Relaxed point defects in In4Se5S (I-4m2)

Each is one defect in a periodic cell, named by the atoms that it adds and removes. Nearby atoms may have rearranged, and its site needn't be the most stable one. Unless it was free, the lattice is the bulk crystal's, which may come from another functional.

One interstitial Ag atom (AgIn32S8Se40), relaxed in r2SCAN+rVV10 with the lattice free:
81
Lattice="7.991 7.991 0 8.0366 -8.0366 0 -12.0549 12.0549 -16.7454" pbc="T T T"
Se -8.028 9.801 -15.462
Se -0.029 9.778 -15.461
Se -8.053 14.195 -15.461
Se -0.054 14.172 -15.462
In -5.826 7.995 -15.358
In -2.235 7.998 -15.361
In -5.847 15.975 -15.361
In -2.256 15.978 -15.358
S -4.028 6.185 -15.19
S -4.032 9.871 -15.206
S -4.05 14.102 -15.206
S -4.054 17.788 -15.19
In -8.047 11.997 -14.099
In -0.035 11.976 -14.099
Se -2.115 3.972 -12.588
In -4.021 5.987 -12.615
Se 2.059 7.937 -12.624
Se -5.952 7.994 -12.622
Se -2.104 7.999 -12.624
In 3.976 9.949 -12.615
In -4.034 9.993 -12.574
Se -5.948 11.982 -12.567
Se -2.134 11.991 -12.567
Se 2.069 11.964 -12.588
In -4.048 13.98 -12.574
Se -2.13 15.979 -12.622
In 7.991 7.945 -11.049
In -0.023 7.968 -11.049
Se -4.015 5.944 -9.916
Se 3.99 5.919 -9.88
Se -4.035 10.017 -9.88
Se 3.97 9.992 -9.916
In 2.188 3.943 -9.774
In -2.214 3.968 -9.802
In 5.803 3.957 -9.774
In 2.169 11.969 -9.802
Se -0.016 2.16 -9.693
Se -0.013 5.752 -9.709
Se -0.032 10.184 -9.709
Se -0.03 13.776 -9.693
Se 6.212 3.94 -7.051
Se 9.804 3.943 -7.067
Se -1.813 3.957 -7.067
Se 1.779 3.959 -7.051
In -0.005 1.758 -6.959
In 7.996 6.141 -6.959
In -0.03 6.16 -6.987
In -0.016 9.776 -6.987
Se 6.045 -0.063 -6.881
Se 1.946 7.962 -6.881
Se 1.972 -0.043 -6.845
Se 6.019 7.942 -6.845
In 3.996 3.95 -5.711
In 3.973 11.964 -5.711
Se 8.01 -1.976 -4.193
In 6.02 -0.061 -4.187
Se 8.018 1.839 -4.193
Se 0 1.858 -4.173
Se 7.991 6.042 -4.173
In 1.971 7.961 -4.187
Se 4.021 -1.98 -4.138
In 2.015 -0.049 -4.145
Se 4.027 1.868 -4.136
Se 3.964 6.032 -4.136
In 5.976 7.948 -4.145
Se 3.97 9.88 -4.138
In 8.025 -4.074 -2.661
In 8.003 3.937 -2.661
S 2.212 -0.055 -1.571
S 5.899 -0.059 -1.555
S 10.129 -0.078 -1.555
S 5.779 7.955 -1.571
In 4.023 -1.854 -1.402
In 12.002 -1.875 -1.399
In 4.026 1.738 -1.399
In 12.005 1.717 -1.402
Se 5.828 -4.056 -1.298
Se 5.806 3.944 -1.299
Se 10.2 3.919 -1.298
Se 2.186 3.956 -1.299
Ag 8.014 -0.068 -0.008
